Relaxed structures: TaCoTe5

Sheets with different numbers of (010) layers were taken from layered TaCoTe5, stacked as in the bulk. Indices refer to the conventional cell of the ordered crystal (Cmcm). Each sheet stands free in vacuum, and its atoms and in-plane lattice relaxed.

A sheet of TaCoTe5 (Cmcm), 1 layer, unstable to distortion according to a learned potential, relaxed in r2SCAN+rVV10:
14
Lattice="15.1215 0 0 0 3.6384 0 0 0 17.7325" pbc="T T F"
Te 3.78 0 6.581
Te 9.72 0 7.533
Te 12.962 0 7.533
Te 1.097 1.819 7.458
Te 6.463 1.819 7.458
Ta 3.78 1.819 8.722
Co 0 0 8.866
Co 7.561 0 8.866
Ta 11.341 1.819 9.01
Te 2.16 0 10.199
Te 5.401 0 10.199
Te 8.658 1.819 10.274
Te 14.024 1.819 10.274
Te 11.341 0 11.152

A sheet of TaCoTe5 (Cmcm), 1 layer, unstable to distortion according to a learned potential, relaxed in rVV10:
14
Lattice="15.3704 0 0 0 3.7034 0 0 0 17.7325" pbc="T T F"
Te 3.843 0 6.532
Te 1.111 1.852 7.428
Te 6.574 1.852 7.428
Te 9.893 0 7.513
Te 13.163 0 7.513
Ta 3.843 1.852 8.709
Co 0 0 8.866
Co 7.685 0 8.866
Ta 11.528 1.852 9.023
Te 2.208 0 10.22
Te 5.477 0 10.22
Te 8.796 1.852 10.305
Te 14.259 1.852 10.305
Te 11.528 0 11.201

A sheet of TaCoTe5 (Cmcm), 2 layers, relaxed in r2SCAN+rVV10:
28
Lattice="15.2263 0 0 0 3.6238 0 0 0 24.3461" pbc="T T F"
Te 3.807 0 6.571
Te 1.116 1.812 7.472
Te 6.497 1.812 7.472
Te 9.756 0 7.571
Te 13.083 0 7.571
Ta 3.807 1.812 8.706
Co 0.001 0 8.913
Co 7.612 0 8.913
Ta 11.42 1.812 9.023
Te 2.159 0 10.183
Te 5.454 0 10.183
Te 8.706 1.812 10.302
Te 14.133 1.812 10.302
Te 11.42 0 11.151
Te 3.807 1.812 13.195
Te 1.093 0 14.044
Te 6.52 0 14.044
Te 9.772 1.812 14.163
Te 13.067 1.812 14.163
Ta 3.807 0 15.323
Co -0.001 1.812 15.433
Co 7.614 1.812 15.433
Ta 11.42 0 15.641
Te 2.143 1.812 16.775
Te 5.47 1.812 16.775
Te 8.729 0 16.874
Te 14.11 0 16.874
Te 11.42 1.812 17.775

A sheet of TaCoTe5 (Cmcm), 2 layers, relaxed in rVV10:
28
Lattice="15.4867 0 0 0 3.6868 0 0 0 24.3461" pbc="T T F"
Te 3.872 0 6.493
Te 1.133 1.843 7.417
Te 6.61 1.843 7.417
Te 9.929 0 7.531
Te 13.301 0 7.531
Ta 3.872 1.843 8.663
Co 0.002 0 8.904
Co 7.741 0 8.904
Ta 11.615 1.843 9.01
Te 2.205 0 10.181
Te 5.538 0 10.181
Te 8.846 1.843 10.316
Te 14.384 1.843 10.316
Te 11.615 0 11.171
Te 3.872 1.843 13.176
Te 1.103 0 14.03
Te 6.641 0 14.03
Te 9.949 1.843 14.165
Te 13.282 1.843 14.165
Ta 3.872 0 15.336
Co 7.746 1.843 15.442
Co 15.484 1.843 15.442
Ta 11.615 0 15.683
Te 2.186 1.843 16.815
Te 5.557 1.843 16.815
Te 8.877 0 16.929
Te 14.354 0 16.929
Te 11.615 1.843 17.853
